Relaxed structures: Fd-3m Y2Ti2O7(100) on I222 Ag2BaSnS4(001)

1 cell of Y2Ti2O7(100) on 1 of Ag2BaSnS4(001), with [01-1] along [100]; the film is strained by +0.3% and −4.0% in the plane and +1.4% along its normal. The learned potential PET-MAD placed the film on the substrate, for up to three pairs of terminations. DFT then relaxed up to 6 Å on each side of the interface, with the rest of the substrate held and the rest of the film rigid, and the same atoms of each slab alone.

The interface (12 Ag, 6 Ba, 56 O, 24 S, 6 Sn, 16 Ti and 16 Y atoms), relaxed in r2SCAN+rVV10:
136
Lattice="6.8451 0 0 0 7.1502 0 0 0 60.48" pbc="T T F"
Ag 6.836 0.015 7.234
S 4.918 1.414 7.165
S 1.908 5.763 7.164
Sn 3.416 0.009 8.41
Ba 0.001 3.582 8.673
S 2.076 1.412 9.88
S 4.763 5.752 9.868
Ag 6.844 0.006 10.19
Ag 3.42 3.58 11
S 5.463 2.164 11.226
S 1.377 4.994 11.228
Ba 3.423 0 12.584
Sn 0 3.575 12.584
S 1.39 2.184 13.963
S 5.455 4.966 13.963
Ag 3.423 3.575 14.108
Ag 0 0 15.106
S 4.813 1.391 15.25
S 2.032 5.759 15.25
Sn 3.423 0 16.629
Ba 0 3.575 16.629
S 2.032 1.391 18.008
S 4.813 5.759 18.008
Ag 0 0 18.152
Ag 3.423 3.575 19.15
S 5.455 2.184 19.295
S 1.39 4.966 19.295
Ba 3.423 0 20.674
Sn 0 3.575 20.674
S 1.39 2.184 22.052
S 5.455 4.966 22.052
Ag 3.423 3.575 22.197
Ag 0 0 23.195
S 4.813 1.391 23.339
S 2.032 5.759 23.339
Sn 3.423 0 24.718
Ba 0 3.575 24.718
S 2 1.375 26.079
S 4.807 5.716 26.055
Ag 6.835 7.113 26.273
Ag 3.305 3.554 27.254
S 5.403 2.241 27.355
S 1.311 4.949 27.616
Ba 3.523 7.128 28.652
Sn 6.662 3.567 28.926
S 1.229 1.915 30.036
Ag 3.255 3.505 30.246
S 5.268 4.916 30.309
O 4.291 1.044 30.827
Y 6.216 0.765 32.097
Ti 3.034 1.244 32.179
O 1.655 0.142 32.75
O 2.698 2.859 32.874
O 6.405 2.595 33.14
O 4.317 0.898 33.397
O 3.954 5.198 33.367
O 6.389 6.463 33.791
Y 4.58 3.228 34.185
Ti 4.592 6.378 34.502
Ti 1.271 6.633 34.537
Y 1.12 3.014 34.55
O 0.982 0.956 35.55
O 0.981 5.033 35.548
O 2.934 6.574 35.494
O 3.01 2.969 35.72
O 5.012 5.006 35.75
O 5.046 0.771 35.844
O 6.469 2.983 36.31
Y 3.08 1.202 37.001
Ti 6.371 1.181 37.005
Y 3.044 4.728 37.021
Ti 6.447 4.745 37.047
O 6.471 6.539 37.836
O 1.028 1.504 38.301
O 5.069 1.497 38.305
O 1.032 4.43 38.302
O 5.064 4.426 38.299
O 3.048 6.54 38.258
O 3.05 2.962 38.729
Ti 1.339 2.965 39.567
Ti 4.764 2.964 39.569
Y 1.336 6.538 39.57
Y 4.759 6.541 39.57
O 6.473 2.964 40.409
O 1.649 1.499 40.834
O 4.456 1.504 40.84
O 1.638 4.429 40.839
O 4.453 4.43 40.836
O 6.47 6.54 40.881
O 3.048 6.54 41.304
Ti 3.05 1.179 42.124
Y 6.475 1.178 42.123
Ti 3.047 4.752 42.123
Y 6.47 4.754 42.127
O 3.048 2.964 42.947
O 1.642 0.851 43.409
O 4.454 0.855 43.413
O 6.471 2.965 43.369
O 1.647 5.072 43.415
O 4.45 5.08 43.411
O 6.473 6.538 43.84
Y 1.336 2.966 44.681
Y 4.758 2.963 44.68
Ti 1.341 6.54 44.68
Ti 4.761 6.54 44.678
O 3.051 6.539 45.52
O 1.03 0.855 45.946
O 5.061 0.854 45.95
O 5.072 5.074 45.945
O 3.047 2.965 45.992
O 1.033 5.08 45.95
O 6.471 2.964 46.414
Y 3.07 1.144 47.219
Ti 6.501 1.17 47.207
Ti 6.577 4.762 47.237
Y 3.032 4.782 47.255
O 6.459 6.551 47.913
O 1.061 4.29 48.361
O 1.117 1.403 48.514
O 3.121 6.55 48.557
O 5.16 1.465 48.735
O 3.215 3.003 48.724
O 5.163 4.535 48.779
Ti 1.548 2.82 49.689
Y 5.025 6.605 49.728
Ti 4.851 3.059 49.767
Y 1.625 6.881 50.157
O 6.609 2.854 50.446
O 1.818 4.52 50.759
O 2.266 1.712 50.872
O 6.604 6.266 51.164
O 3.485 6.395 51.446
O 4.559 3.742 51.587
Y 6.833 4.367 52.042
Ti 3.045 4.765 52.068
O 1.792 4.583 53.323

The strained slab of Fd-3m Y2Ti2O7(100) alone (56 O, 16 Ti and 16 Y atoms), relaxed in r2SCAN+rVV10:
88
Lattice="6.8451 0 0 0 7.1502 0 0 0 35.84" pbc="T T F"
O 4.314 1.029 6.732
Y 6.101 0.799 8.003
Ti 3.052 1.207 7.978
O 1.533 0.196 8.466
O 2.618 2.843 8.592
O 6.329 2.695 8.896
O 3.816 5.314 9.173
O 4.267 0.96 9.296
O 6.333 6.443 9.608
Y 4.462 3.326 9.88
Y 1.073 3.018 10.319
Ti 1.258 6.631 10.279
Ti 4.547 6.411 10.366
O 0.933 0.953 11.282
O 0.947 5.038 11.312
O 2.88 6.59 11.333
O 2.978 2.976 11.485
O 4.977 4.984 11.532
O 5.032 0.729 11.684
O 6.489 2.981 12.139
Y 3.078 1.218 12.8
Ti 6.379 1.177 12.81
Y 3.028 4.724 12.822
Ti 6.444 4.741 12.832
O 6.472 6.544 13.631
O 1.029 1.509 14.095
O 5.071 1.501 14.099
O 1.033 4.434 14.097
O 5.065 4.431 14.093
O 3.05 6.545 14.053
O 3.052 2.967 14.524
Ti 1.34 2.969 15.362
Ti 4.765 2.969 15.364
Y 1.337 6.543 15.364
Y 4.76 6.545 15.365
O 6.474 2.968 16.204
O 1.65 1.504 16.629
O 4.457 1.509 16.634
O 1.639 4.433 16.634
O 4.454 4.434 16.63
O 6.471 6.545 16.676
O 3.05 6.544 17.098
Ti 3.051 1.183 17.919
Y 6.476 1.182 17.918
Ti 3.048 4.756 17.918
Y 6.471 4.758 17.922
O 3.049 2.968 18.741
O 1.643 0.855 19.204
O 4.456 0.859 19.207
O 6.472 2.97 19.163
O 1.648 5.076 19.21
O 4.452 5.084 19.206
O 6.474 6.542 19.635
Y 1.337 2.97 20.475
Y 4.76 2.968 20.475
Ti 1.343 6.544 20.475
Ti 4.763 6.545 20.472
O 3.052 6.543 21.315
O 1.032 0.859 21.741
O 5.062 0.858 21.744
O 1.034 5.084 21.745
O 5.073 5.079 21.74
O 3.049 2.97 21.787
O 6.472 2.969 22.209
Y 3.071 1.148 23.014
Ti 6.502 1.175 23.002
Y 3.033 4.786 23.05
Ti 6.578 4.767 23.032
O 6.46 6.556 23.707
O 1.063 4.295 24.156
O 1.118 1.408 24.308
O 3.122 6.554 24.352
O 5.162 1.47 24.53
O 3.216 3.007 24.519
O 5.165 4.539 24.573
Ti 1.549 2.824 25.483
Y 5.026 6.609 25.523
Ti 4.852 3.063 25.561
Y 1.627 6.885 25.952
O 6.61 2.858 26.241
O 1.819 4.525 26.554
O 2.268 1.716 26.667
O 6.606 6.27 26.959
O 3.487 6.399 27.241
O 4.56 3.746 27.382
Y 6.834 4.371 27.837
Ti 3.047 4.769 27.863
O 1.794 4.588 29.117

The interface (12 Ag, 6 Ba, 56 O, 24 S, 6 Sn, 16 Ti and 16 Y atoms), relaxed in r2SCAN+rVV10:
136
Lattice="6.8451 0 0 0 7.1502 0 0 0 60.48" pbc="T T F"
S 4.918 1.414 7.117
S 1.908 5.763 7.117
Ag 6.836 0.015 7.186
Sn 3.416 0.009 8.363
Ba 0.001 3.582 8.626
S 2.076 1.412 9.832
S 4.763 5.752 9.821
Ag 6.844 0.006 10.143
Ag 3.42 3.58 10.953
S 5.463 2.164 11.179
S 1.377 4.994 11.181
Ba 3.423 0 12.537
Sn 0 3.575 12.537
S 1.39 2.184 13.916
S 5.455 4.966 13.916
Ag 3.423 3.575 14.06
Ag 0 0 15.058
S 4.813 1.391 15.203
S 2.032 5.759 15.203
Sn 3.423 0 16.582
Ba 0 3.575 16.582
S 2.032 1.391 17.96
S 4.813 5.759 17.96
Ag 0 0 18.105
Ag 3.423 3.575 19.103
S 5.455 2.184 19.248
S 1.39 4.966 19.248
Ba 3.423 0 20.626
Sn 0 3.575 20.626
S 1.39 2.184 22.005
S 5.455 4.966 22.005
Ag 3.423 3.575 22.15
Ag 0 0 23.148
S 4.813 1.391 23.292
S 2.032 5.759 23.292
Sn 3.423 0 24.671
Ba 0 3.575 24.671
S 2.026 1.407 26.028
S 4.829 5.736 26.005
Ag 6.835 0.018 26.197
Ag 3.365 3.571 27.214
S 5.449 2.247 27.376
S 1.344 4.981 27.424
Ba 3.489 7.122 28.617
Sn 6.815 3.592 28.828
S 1.416 2.165 30.076
Ag 3.457 3.473 30.294
S 5.432 4.899 30.283
O 4.874 0.692 30.827
O 2.254 6.75 30.915
Y 0.084 0.021 31.642
Ti 3.564 0.284 31.975
O 3.438 1.82 33.051
O 6.811 1.546 33.172
O 4.88 6.622 33.172
O 1.922 6.794 33.394
O 0.008 4.879 33.725
O 3.392 4.623 34.334
Y 1.696 1.693 34.388
Ti 5.16 5.227 34.416
Ti 1.67 5.345 34.426
Y 5.145 1.465 34.469
O 5.37 3.66 35.717
O 1.426 3.664 35.76
O 5.277 6.488 35.784
O 3.385 1.524 35.852
O 1.518 6.426 35.929
O 6.818 1.488 36.255
Ti 6.83 3.324 36.942
Y 3.398 3.284 37.062
Ti 6.836 6.868 37.076
Y 3.387 7.034 37.196
O 6.81 5.124 37.868
O 1.367 0.089 38.333
O 5.409 0.082 38.337
O 1.371 3.015 38.334
O 5.404 3.011 38.331
O 3.388 5.125 38.29
O 3.39 1.547 38.761
Ti 1.678 1.55 39.599
Ti 5.103 1.549 39.602
Y 1.675 5.123 39.602
Y 5.098 5.126 39.602
O 6.812 1.548 40.441
O 1.988 0.084 40.867
O 4.795 0.089 40.872
O 1.978 3.014 40.871
O 4.792 3.014 40.868
O 6.809 5.125 40.913
O 3.388 5.125 41.336
Ti 3.386 3.336 42.155
Y 6.809 3.338 42.159
Ti 3.389 6.914 42.156
Y 6.814 6.913 42.156
O 3.388 1.549 42.979
O 6.81 1.55 43.401
O 1.986 3.657 43.447
O 4.79 3.664 43.443
O 1.981 6.586 43.441
O 4.794 6.59 43.445
O 6.812 5.122 43.872
Y 5.098 1.548 44.712
Y 1.676 1.551 44.713
Ti 1.681 5.124 44.712
Ti 5.101 5.125 44.71
O 3.39 5.123 45.552
O 3.387 1.55 46.024
O 1.372 3.664 45.982
O 5.411 3.659 45.977
O 1.37 6.59 45.978
O 5.4 6.589 45.982
O 6.81 1.549 46.446
Ti 6.812 3.299 47.143
Y 3.391 3.386 47.205
Y 3.394 6.931 47.35
Ti 6.815 6.824 47.362
O 6.81 5.088 47.983
O 1.376 3.044 48.496
O 5.403 3.045 48.502
O 3.387 5.09 48.461
O 1.37 0.005 48.694
O 5.406 0.003 48.699
O 3.391 1.457 49.025
Ti 1.627 1.748 49.737
Ti 5.157 1.744 49.74
Y 1.671 5.063 49.861
Y 5.108 5.063 49.856
O 6.816 1.444 50.648
O 2.099 2.938 50.992
O 4.678 2.923 51.004
O 6.809 4.923 51.116
O 3.391 5.362 51.262
Y 6.813 3.248 52.411
Ti 3.393 3.836 52.423
O 1.892 3.692 53.384
O 4.893 3.707 53.387

The strained slab of Fd-3m Y2Ti2O7(100) alone (56 O, 16 Ti and 16 Y atoms), relaxed in r2SCAN+rVV10:
88
Lattice="6.8451 0 0 0 7.1502 0 0 0 35.84" pbc="T T F"
O 1.887 0.278 6.685
O 4.891 0.277 6.686
Ti 3.389 0.375 7.646
Y 6.813 6.969 7.631
O 3.389 1.857 8.829
O 6.813 1.479 8.98
O 2.05 6.646 9.089
O 4.729 6.648 9.089
O 6.812 5.036 9.389
Y 1.681 1.52 10.223
Y 5.099 1.524 10.222
Ti 1.643 5.321 10.246
Ti 5.136 5.323 10.246
O 3.391 4.649 10.418
O 1.364 3.67 11.473
O 5.417 3.671 11.473
O 3.39 1.574 11.642
O 1.492 6.539 11.626
O 5.289 6.54 11.627
O 6.813 1.515 12.052
Ti 6.813 3.32 12.739
Y 3.391 3.433 12.686
Ti 6.813 6.906 12.881
Y 3.392 7.107 13.004
O 6.814 5.171 13.644
O 1.37 0.137 14.108
O 5.412 0.129 14.113
O 1.375 3.062 14.11
O 5.407 3.058 14.107
O 3.391 5.173 14.066
O 3.393 1.595 14.537
Ti 1.681 1.597 15.375
Ti 5.106 1.596 15.377
Y 1.678 5.171 15.377
Y 5.101 5.173 15.378
O 6.816 1.596 16.217
O 1.992 0.131 16.642
O 4.798 0.137 16.648
O 1.981 3.061 16.647
O 4.796 3.062 16.643
O 6.813 5.172 16.689
O 3.391 5.172 17.111
Ti 3.389 3.384 17.931
Y 6.813 3.386 17.935
Ti 3.393 6.961 17.932
Y 6.818 6.96 17.931
O 3.391 1.596 18.754
O 6.814 1.598 19.177
O 1.99 3.704 19.223
O 4.793 3.712 19.219
O 1.984 6.633 19.217
O 4.797 6.637 19.221
O 6.816 5.17 19.648
Y 1.679 1.598 20.488
Y 5.101 1.596 20.488
Ti 1.684 5.172 20.488
Ti 5.104 5.172 20.485
O 3.393 5.171 21.328
O 3.39 1.597 21.8
O 1.376 3.712 21.758
O 5.414 3.707 21.753
O 1.373 6.637 21.754
O 5.404 6.636 21.758
O 6.814 1.597 22.222
Ti 6.816 3.347 22.919
Y 3.395 3.433 22.98
Ti 6.819 6.871 23.138
Y 3.397 6.978 23.125
O 6.813 5.136 23.759
O 3.39 5.138 24.237
O 1.38 3.091 24.272
O 5.406 3.092 24.277
O 1.373 0.053 24.47
O 5.41 0.05 24.475
O 3.395 1.504 24.8
Ti 1.631 1.796 25.512
Ti 5.161 1.791 25.516
Y 1.674 5.11 25.637
Y 5.112 5.111 25.632
O 6.82 1.491 26.423
O 2.103 2.985 26.768
O 4.681 2.97 26.78
O 6.812 4.97 26.891
O 3.394 5.409 27.038
Y 6.816 3.296 28.186
Ti 3.396 3.883 28.198
O 1.895 3.739 29.16
O 4.896 3.754 29.163
